Relaxed structures: Fm-3m TiN(100) on Im-3m W(110)

9 cells of TiN(100) on 12 of W(110), with [013] along [3-31]; the film is strained by +3.2% and +1.8% in the plane and −0.8% along its normal. The learned potential PET-MAD placed the film on the substrate, for up to three pairs of terminations. DFT then relaxed up to 6 Å on each side of the interface, with the rest of the substrate held and the rest of the film rigid, and the same atoms of each slab alone.

The interface (54 N, 54 Ti and 72 W atoms), relaxed in r2SCAN+rVV10:
180
Lattice="-4.5594 5.1584 0 -7.295 -10.3168 0 0 0 38.4" pbc="T T F"
W -6.382 -9.024 7.248
W -10.03 -6.445 7.248
W -7.294 -6.445 7.248
W -4.559 -6.445 7.248
W -8.206 -3.866 7.248
W -5.47 -3.866 7.248
W -2.735 -3.866 7.248
W -6.382 -1.287 7.248
W -3.647 -1.287 7.248
W -0.911 -1.287 7.248
W -4.559 1.292 7.248
W -1.823 1.292 7.248
W -7.294 -10.315 9.399
W -8.206 -7.736 9.399
W -5.47 -7.736 9.399
W -9.118 -5.157 9.399
W -6.382 -5.157 9.399
W -3.646 -5.157 9.399
W -7.294 -2.578 9.399
W -4.558 -2.578 9.399
W -1.822 -2.578 9.399
W -5.47 0.001 9.399
W -2.734 0.001 9.399
W -3.646 2.581 9.399
W -6.383 -9.027 11.627
W -10.031 -6.448 11.627
W -7.295 -6.448 11.627
W -4.559 -6.448 11.627
W -8.207 -3.869 11.627
W -5.471 -3.869 11.627
W -2.736 -3.869 11.627
W -6.383 -1.29 11.627
W -3.647 -1.29 11.627
W -0.912 -1.29 11.627
W -4.559 1.29 11.627
W -1.824 1.29 11.627
W -2.737 -0.002 13.846
W -8.198 -7.73 13.859
W -5.469 -7.733 13.876
W -9.118 -5.161 13.873
W -6.384 -5.158 13.871
W -3.65 -5.156 13.874
W -7.3 -2.584 13.876
W -4.571 -2.59 13.863
W -1.829 -2.581 13.857
W -5.475 -0.001 13.865
W -3.643 2.579 13.857
W -4.557 5.157 13.863
W -3.657 -1.326 16.035
W -1.821 1.314 16.031
W -10.052 -6.447 16.119
W -7.295 -6.431 16.117
W -10.911 -3.883 16.105
W -8.234 -3.875 16.128
W -5.478 -3.884 16.123
W -9.096 -1.283 16.127
W -6.416 -1.28 16.101
W -7.277 1.286 16.126
W -4.596 1.315 16.09
W -5.437 3.84 16.09
W -2.742 -0.011 18.02
W -8.2 -7.76 18.18
W -4.58 -2.569 18.205
W -5.433 -7.661 18.336
W -6.415 -5.177 18.305
W -7.352 -2.654 18.338
W -5.426 -0.05 18.288
W -0.048 0.053 18.292
W -8.101 0.099 18.437
W -9.238 -5.248 18.469
W -1.825 -2.442 18.493
W -3.618 2.439 18.48
N -8.586 -2.577 20.483
N -7.962 -9.513 20.56
N -6.839 -6.57 20.586
N -9.615 -5.402 20.62
N -1.834 -2.072 20.616
N -4.696 -0.793 20.556
Ti -2.644 0.008 20.599
N -7.581 0.258 20.625
N -3.52 2.08 20.612
Ti -8.882 -7.333 20.707
Ti -4.936 -5.822 20.738
Ti -7.676 -4.466 20.743
N -5.753 -3.707 20.701
Ti -10.652 -3.562 20.669
Ti -3.783 -2.98 20.729
Ti -6.558 -1.601 20.666
Ti -5.45 1.19 20.716
Ti -4.443 3.984 20.715
Ti -8.003 -9.45 22.729
N -8.838 -7.441 22.739
Ti -6.865 -6.599 22.728
Ti -9.702 -5.429 22.72
N -10.571 -3.437 22.733
Ti -8.597 -2.573 22.728
Ti -1.836 -2.002 22.727
N -6.624 -1.705 22.739
Ti -4.635 -0.851 22.73
N -2.674 0.004 22.689
Ti -7.488 0.278 22.727
Ti -3.501 2.016 22.725
N -4.904 -5.732 22.764
N -7.727 -4.575 22.766
Ti -5.77 -3.703 22.75
N -3.791 -2.86 22.755
N -5.506 1.149 22.75
N -4.393 4.023 22.75
N -7.994 -9.453 24.826
Ti -8.855 -7.439 24.817
N -6.878 -6.588 24.831
Ti -4.895 -5.761 24.83
N -9.714 -5.437 24.827
Ti -7.744 -4.552 24.829
N -5.755 -3.716 24.846
Ti -10.581 -3.453 24.826
Ti -3.772 -2.862 24.825
N -8.597 -2.575 24.83
N -1.807 -1.998 24.828
Ti -6.616 -1.688 24.834
N -4.64 -0.849 24.828
Ti -2.668 0.005 24.82
N -7.481 0.291 24.831
Ti -5.497 1.167 24.829
N -3.53 2.012 24.827
Ti -4.399 4.006 24.83
Ti -7.99 -9.45 26.93
N -8.848 -7.446 26.905
Ti -6.875 -6.584 26.93
N -4.896 -5.727 26.905
Ti -9.712 -5.438 26.93
N -7.733 -4.58 26.905
Ti -5.761 -3.719 26.93
N -10.57 -3.434 26.905
N -3.782 -2.861 26.905
Ti -8.598 -2.572 26.93
Ti -1.809 -1.999 26.93
N -6.619 -1.715 26.905
Ti -4.646 -0.853 26.93
N -2.667 0.005 26.905
Ti -7.483 0.293 26.93
N -5.504 1.151 26.905
Ti -3.532 2.013 26.93
N -4.39 4.017 26.905
N -7.987 -9.453 29.016
Ti -8.85 -7.446 28.996
N -6.872 -6.587 29.016
Ti -4.899 -5.727 28.996
N -9.709 -5.441 29.016
Ti -7.735 -4.58 28.996
N -5.758 -3.721 29.016
Ti -10.572 -3.434 28.996
Ti -3.784 -2.861 28.996
N -8.595 -2.575 29.016
N -1.806 -2.002 29.016
Ti -6.621 -1.714 28.996
N -4.643 -0.855 29.016
Ti -2.669 0.005 28.996
N -7.48 0.291 29.016
Ti -5.506 1.151 28.996
N -3.529 2.01 29.016
Ti -4.392 4.017 28.996
Ti -7.987 -9.453 30.974
Ti -6.873 -6.587 30.974
Ti -9.71 -5.441 30.974
Ti -5.758 -3.721 30.974
Ti -8.595 -2.575 30.974
Ti -1.807 -2.002 30.974
Ti -4.644 -0.855 30.974
Ti -7.481 0.291 30.974
Ti -3.529 2.01 30.974
N -8.848 -7.445 31.132
N -4.896 -5.726 31.132
N -7.733 -4.579 31.132
N -10.57 -3.433 31.132
N -3.781 -2.86 31.132
N -6.619 -1.713 31.132
N -2.667 0.006 31.132
N -5.504 1.152 31.132
N -4.389 4.018 31.132

The strained slab of Fm-3m TiN(100) alone (54 N and 54 Ti atoms), relaxed in r2SCAN+rVV10:
108
Lattice="-4.5594 5.1584 0 -7.295 -10.3168 0 0 0 24" pbc="T T F"
N -7.998 -9.451 6.737
N -6.884 -6.586 6.737
N -9.721 -5.439 6.737
N -5.769 -3.72 6.737
N -8.606 -2.574 6.737
N -1.818 -2.001 6.737
N -4.655 -0.854 6.737
N -7.492 0.292 6.737
N -3.54 2.012 6.737
Ti -8.859 -7.446 6.891
Ti -4.908 -5.726 6.891
Ti -7.745 -4.58 6.891
Ti -10.582 -3.434 6.891
Ti -3.793 -2.861 6.891
Ti -6.63 -1.714 6.891
Ti -2.679 0.005 6.891
Ti -5.516 1.151 6.891
Ti -4.401 4.017 6.891
N -8.859 -7.445 8.848
N -4.908 -5.726 8.848
N -7.745 -4.58 8.848
N -10.582 -3.433 8.848
N -3.793 -2.86 8.848
N -6.63 -1.714 8.848
N -2.679 0.006 8.848
N -5.516 1.152 8.848
N -4.401 4.018 8.848
Ti -7.998 -9.451 8.88
Ti -6.884 -6.586 8.88
Ti -9.72 -5.439 8.88
Ti -5.769 -3.72 8.88
Ti -8.606 -2.573 8.88
Ti -1.818 -2 8.88
Ti -4.654 -0.854 8.88
Ti -7.491 0.292 8.88
Ti -3.54 2.012 8.88
Ti -8.859 -7.445 10.934
Ti -4.908 -5.726 10.934
Ti -7.745 -4.58 10.934
Ti -10.582 -3.433 10.934
Ti -3.793 -2.86 10.934
Ti -6.63 -1.714 10.934
Ti -2.679 0.006 10.934
Ti -5.516 1.152 10.934
Ti -4.401 4.018 10.934
N -7.998 -9.451 10.977
N -6.883 -6.586 10.977
N -9.72 -5.439 10.977
N -5.769 -3.72 10.977
N -8.606 -2.574 10.977
N -1.817 -2.001 10.977
N -4.654 -0.854 10.977
N -7.491 0.292 10.977
N -3.54 2.012 10.977
N -8.857 -7.446 13.034
N -4.906 -5.727 13.034
N -7.743 -4.58 13.034
N -10.58 -3.434 13.034
N -3.791 -2.861 13.034
N -6.628 -1.715 13.034
N -2.677 0.005 13.034
N -5.514 1.151 13.034
N -4.399 4.017 13.034
Ti -7.999 -9.45 13.058
Ti -6.885 -6.584 13.058
Ti -9.722 -5.438 13.058
Ti -5.77 -3.719 13.058
Ti -8.607 -2.572 13.058
Ti -1.819 -1.999 13.058
Ti -4.656 -0.853 13.058
Ti -7.493 0.294 13.058
Ti -3.541 2.013 13.058
N -7.996 -9.453 15.144
Ti -8.859 -7.446 15.124
N -6.882 -6.587 15.144
Ti -4.908 -5.726 15.124
N -9.719 -5.441 15.144
Ti -7.745 -4.58 15.124
N -5.767 -3.721 15.144
Ti -10.582 -3.434 15.124
Ti -3.793 -2.861 15.124
N -8.604 -2.575 15.144
N -1.816 -2.002 15.144
Ti -6.63 -1.714 15.124
N -4.653 -0.855 15.144
Ti -2.679 0.005 15.124
N -7.49 0.291 15.144
Ti -5.516 1.151 15.124
N -3.538 2.01 15.144
Ti -4.401 4.017 15.124
Ti -7.997 -9.453 17.102
Ti -6.882 -6.587 17.102
Ti -9.719 -5.44 17.102
Ti -5.768 -3.721 17.102
Ti -8.605 -2.575 17.102
Ti -1.816 -2.002 17.102
Ti -4.653 -0.855 17.102
Ti -7.49 0.291 17.102
Ti -3.539 2.011 17.102
N -8.857 -7.445 17.26
N -4.905 -5.725 17.26
N -7.742 -4.579 17.26
N -10.579 -3.433 17.26
N -3.791 -2.86 17.26
N -6.628 -1.713 17.26
N -2.676 0.006 17.26
N -5.513 1.152 17.26
N -4.399 4.018 17.26
